Relaxed structures from a DFT study of Mo8P5 (Pm)

They can include metastable forms and reference structures, such as a clean host or a free molecule. Learned potentials proposed many of the starting structures, and made any amorphous part.

A crystal (Mo8P5), relaxed in rev-vdW-DF2:
13
Lattice="6.5662 0 0.0131 0 3.1958 0 -3.1503 0 8.8818" pbc="T T T"
P 2.403 0 0.164
P -0.527 1.598 1.874
Mo 1.874 1.598 1.947
Mo 4.313 0 1.967
Mo -0.037 0 3.808
P 2.438 0 3.789
Mo 4.139 1.598 4.482
P 0.325 1.598 5.538
Mo 2.025 0 6.176
Mo -0.982 0 6.669
P 3.674 1.598 7.038
Mo 0.972 1.598 8.433
Mo 3.391 0 8.866
